Relaxed crystal structures

KZr2Ge2Te2 (I4/mmm), relaxed in r2SCAN:
{"group": "I4/mmm", "cell": {"a": 3.798, "c": 24.051}, "sites": [["K", "2a", 0, 0, 0], ["Zr", "4e", 0, 0, 0.1628], ["Ge", "4d", 0, 0.5, 0.25], ["Te", "4e", 0, 0, 0.3963]]}

Zr2SnGeTe2 (I4/mmm), relaxed in r2SCAN:
{"group": "I4/mmm", "cell": {"a": 4.026, "c": 34.473}, "sites": [["Ge", "4c", 0, 0.5, 0], ["Sn", "4d", 0, 0.5, 0.25], ["Zr", "4e", 0, 0, 0.0589], ["Zr", "4e", 0, 0, 0.3176], ["Te", "4e", 0, 0, 0.4079], ["Te", "4e", 0, 0, 0.1519]]}

ZrGeTe (I4/mmm), relaxed in r2SCAN:
{"group": "I4/mmm", "cell": {"a": 3.903, "c": 34.508}, "sites": [["Ge", "4c", 0, 0.5, 0], ["Ge", "4d", 0, 0.5, 0.25], ["Zr", "4e", 0, 0, 0.0604], ["Zr", "4e", 0, 0, 0.3118], ["Te", "4e", 0, 0, 0.4054], ["Te", "4e", 0, 0, 0.1554]]}

Zr2HgGe2Te2 (I4/mmm), relaxed in r2SCAN:
{"group": "I4/mmm", "cell": {"a": 3.756, "c": 25.167}, "sites": [["Hg", "2a", 0, 0, 0], ["Zr", "4e", 0, 0, 0.1641], ["Ge", "4d", 0, 0.5, 0.25], ["Te", "4e", 0, 0, 0.3887]]}

Zr2TlGe2Te2 (I4/mmm), relaxed in r2SCAN:
{"group": "I4/mmm", "cell": {"a": 3.791, "c": 23.674}, "sites": [["Tl", "2a", 0, 0, 0], ["Zr", "4e", 0, 0, 0.1603], ["Ge", "4d", 0, 0.5, 0.25], ["Te", "4e", 0, 0, 0.3966]]}

Zr2Tl3Ge2Te2 (I4/mmm), relaxed in r2SCAN:
{"group": "I4/mmm", "cell": {"a": 3.791, "c": 31.667}, "sites": [["Tl", "2b", 0, 0, 0.5], ["Tl", "4e", 0, 0, 0.067], ["Zr", "4e", 0, 0, 0.1825], ["Ge", "4d", 0, 0.5, 0.25], ["Te", "4e", 0, 0, 0.3587]]}

Zr2Hg3Ge2Te2 (I4/mmm), relaxed in r2SCAN:
{"group": "I4/mmm", "cell": {"a": 3.789, "c": 30.781}, "sites": [["Hg", "2b", 0, 0, 0.5], ["Hg", "4e", 0, 0, 0.0595], ["Zr", "4e", 0, 0, 0.1803], ["Ge", "4d", 0, 0.5, 0.25], ["Te", "4e", 0, 0, 0.3618]]}
